Relaxed surfaces of MgRh3B2 (P6/mmm)

Miller indices refer to the conventional cell with roughly a = 5.5 Å, c = 2.9 Å. A slab's termination, or an adsorbate's site, needn't be the most stable one. Unless it was free, the lattice is the bulk crystal's, which may come from another functional.

A (10-10) slab (6 B, 3 Mg and 9 Rh atoms), relaxed in r2SCAN with the first 6 atoms held:
18
Lattice="2.8679 0 0 0 5.4936 0 0 0 27.027" pbc="T T F"
B 0 2.747 11.928
Rh 1.434 1.373 12.721
Rh 1.434 4.12 12.721
B 0 0 13.513
Rh 1.434 0 15.099
Mg 0 2.747 15.099
B 0 0 7.554
Rh 1.434 1.361 7.98
Rh 1.434 4.133 7.98
B 0 2.747 8.75
Rh 1.434 2.747 10.347
Mg 0 0 10.395
B 0 0 16.724
Rh 1.434 1.403 17.438
Rh 1.434 4.091 17.438
B 0 2.747 18.485
Mg 0 0 19.42
Rh 1.434 2.747 19.89

A (10-10) slab (12 B, 6 Mg and 18 Rh atoms), relaxed in r2SCAN with the first 16 atoms held:
36
Lattice="2.8679 0 0 0 10.9872 0 0 0 28.6128" pbc="T T F"
Rh 1.434 0 11.928
Mg 0 2.747 11.928
Rh 1.434 5.494 11.928
Mg 0 8.24 11.928
B 0 0 13.513
B 0 5.494 13.513
Rh 1.434 1.373 14.306
Rh 1.434 4.12 14.306
Rh 1.434 6.867 14.306
Rh 1.434 9.614 14.306
B 0 2.747 15.099
B 0 8.24 15.099
Mg 0 0 16.685
Rh 1.434 2.747 16.685
Mg 0 5.494 16.685
Rh 1.434 8.24 16.685
Rh 1.434 2.634 7.13
Mg 0 0.419 7.603
B 0 3.042 8.476
B 0 8.446 9.043
Rh 1.434 9.879 9.334
Rh 1.434 4.26 9.536
Rh 1.434 1.615 9.681
Rh 1.434 7.166 9.755
B 0 0.251 10.344
B 0 5.612 10.282
B 0 2.991 18.271
B 0 8.355 18.33
Rh 1.434 4.356 18.929
Rh 1.434 9.905 18.87
Rh 1.434 7.002 19.074
Rh 1.434 1.632 19.274
B 0 0.199 19.575
B 0 5.785 20.135
Mg 0 3.155 21.007
Rh 1.434 5.368 21.478

A (11-20) slab (20 B, 10 Mg and 30 Rh atoms), relaxed in r2SCAN with the first 16 atoms held:
60
Lattice="2.8679 0 0 0 19.0304 0 0 0 28.074" pbc="T T F"
Rh 1.434 2.379 12.664
Rh 1.434 7.136 12.664
Rh 1.434 11.894 12.664
Rh 1.434 16.652 12.664
Rh 1.434 0 14.037
B 0 1.586 14.037
Mg 0 4.758 14.037
B 0 7.929 14.037
Rh 1.434 9.515 14.037
B 0 11.101 14.037
Mg 0 14.273 14.037
B 0 17.445 14.037
Rh 1.434 2.379 15.41
Rh 1.434 7.136 15.41
Rh 1.434 11.894 15.41
Rh 1.434 16.652 15.41
Rh 1.434 2.94 7.316
Rh 1.434 6.577 7.336
B 0 1.861 8.212
B 0 7.663 8.23
Rh 1.434 0.143 8.678
Rh 1.434 9.38 8.672
B 0 10.801 8.844
Mg 0 4.753 8.923
B 0 17.761 8.87
Mg 0 14.274 9.039
Rh 1.434 12.001 9.734
Rh 1.434 16.558 9.755
Rh 1.434 2.459 9.941
Rh 1.434 7.064 9.952
B 0 3.163 11.262
B 0 6.333 11.265
Mg 0 9.347 11.325
B 0 12.627 11.258
Rh 1.434 14.27 11.349
B 0 15.891 11.269
Mg 0 0.186 11.374
Rh 1.434 4.756 11.449
Mg 0 9.55 16.502
Rh 1.434 4.697 16.712
Rh 1.434 14.329 16.707
Mg 0 0.006 16.837
B 0 3.052 16.847
B 0 6.265 16.761
B 0 12.744 16.772
B 0 15.961 16.846
Rh 1.434 2.296 18.137
Rh 1.434 16.74 18.127
Rh 1.434 6.843 18.336
Rh 1.434 12.201 18.351
Rh 1.434 9.522 18.994
B 0 8.015 19.111
B 0 11.034 19.136
Mg 0 4.509 19.21
Mg 0 14.516 19.214
Rh 1.434 0.002 19.529
B 0 1.59 19.865
B 0 17.447 19.852
Rh 1.434 2.669 20.788
Rh 1.434 16.362 20.771

A (21-30) slab (12 B, 6 Mg and 18 Rh atoms), relaxed in r2SCAN with the first 14 atoms held:
36
Lattice="2.8679 0 0 0 14.5347 0 0 0 25.1292" pbc="T T F"
Rh 1.434 3.115 10.766
Mg 0 10.382 10.766
B 0 7.267 11.366
Rh 1.434 5.71 11.666
Rh 1.434 12.977 11.666
B 0 4.153 11.965
Mg 0 1.038 12.565
Rh 1.434 8.306 12.565
B 0 12.458 13.164
Rh 1.434 3.634 13.464
Rh 1.434 10.901 13.464
B 0 9.344 13.763
Mg 0 6.229 14.363
Rh 1.434 13.497 14.363
Mg 0 0.31 7.655
Rh 1.434 2.668 8.012
B 0 11.456 8.097
Rh 1.434 9.965 8.414
B 0 8.451 8.636
Rh 1.434 12.712 8.755
Mg 0 5.021 9.27
B 0 2.251 9.362
Rh 1.434 7.502 9.679
Rh 1.434 0.613 9.988
B 0 13.621 10.199
B 0 3.09 15.069
Rh 1.434 8.806 15.227
Rh 1.434 1.53 15.273
Mg 0 11.457 15.825
B 0 14.497 15.882
Rh 1.434 4.495 16.059
B 0 5.671 16.948
B 0 8.816 16.973
Rh 1.434 13.578 16.993
Rh 1.434 7.084 17.238
Rh 1.434 10.012 17.692

A (21-31) slab (28 B, 14 Mg and 42 Rh atoms), relaxed in r2SCAN with the first 30 atoms held:
84
Lattice="7.9422 0 0 -0.3424 12.3896 0 0 0 25.0045" pbc="T T F"
Rh 1.986 1.827 10.979
Rh 5.957 1.827 10.979
Mg 1.9 4.924 10.979
Rh 1.814 8.022 10.979
Rh 5.785 8.022 10.979
Mg 1.729 11.119 10.979
B 0 2.436 11.487
B -0.171 8.631 11.487
Rh 6.907 4.289 11.74
Rh 6.735 10.484 11.74
B 5.871 6.142 11.994
B 5.7 12.337 11.994
Rh 0.086 0.556 12.502
Rh 4.057 0.556 12.502
Mg 3.971 3.654 12.502
Rh -0.086 6.751 12.502
Rh 3.886 6.751 12.502
Mg 3.8 9.849 12.502
B 2.071 1.165 13.01
B 1.9 7.36 13.01
Rh 1.036 3.019 13.264
Rh 0.864 9.213 13.264
B 0 4.872 13.518
B -0.171 11.067 13.518
Mg 6.042 2.383 14.026
Rh 1.986 5.481 14.026
Rh 5.957 5.481 14.026
Mg 5.871 8.578 14.026
Rh 1.814 11.676 14.026
Rh 5.785 11.676 14.026
Rh 0.395 1.1 7.636
B 7.232 2.774 7.607
Rh 1.829 10.335 7.812
B 0.039 11.258 7.904
Rh 1.894 4.105 7.961
Rh 5.911 4.218 7.968
Mg 5.384 1.148 8.142
Rh 5.9 10.831 8.059
B 3.723 11.179 8.237
Mg 5.367 7.672 8.307
B 3.714 4.833 8.39
B 1.871 2.203 8.66
Rh 2.802 0.337 8.837
Rh 2.763 6.706 8.78
B 1.742 8.588 8.823
Rh 3.869 2.983 9.45
Rh -0.112 9.342 9.44
Rh 3.742 9.304 9.447
Rh 0.037 3.164 9.531
Mg 7.624 6.132 9.601
B 5.786 9.858 9.802
Mg 7.65 0.118 9.892
B 5.892 3.649 9.876
Rh 4.845 5.496 10.187
Rh 4.629 11.678 10.299
B 3.925 1.094 10.415
B 3.773 7.352 10.41
B 4.188 0.019 14.589
B 3.998 6.15 14.594
Rh 3.142 1.825 14.705
Rh 2.926 8.006 14.817
Mg 0.463 0.995 15.112
B 1.879 9.854 15.129
B 1.985 3.645 15.203
Mg 0.147 7.371 15.403
Rh -0.208 10.339 15.474
Rh -0.059 4.16 15.565
Rh 4.029 4.198 15.558
Rh 3.902 10.519 15.555
Rh 5.312 0.776 16.168
B 6.029 4.914 16.182
Rh 5.008 6.796 16.225
B 5.9 11.3 16.344
B 4.057 8.669 16.615
Mg 2.404 5.83 16.698
B 4.048 2.324 16.767
Rh 1.871 2.672 16.945
Mg 2.387 12.355 16.863
Rh 1.86 9.284 17.037
Rh 5.877 9.397 17.044
B 7.732 2.244 17.1
Rh 5.942 3.168 17.192
Rh 7.718 0.013 17.369
B 0.539 10.729 17.398
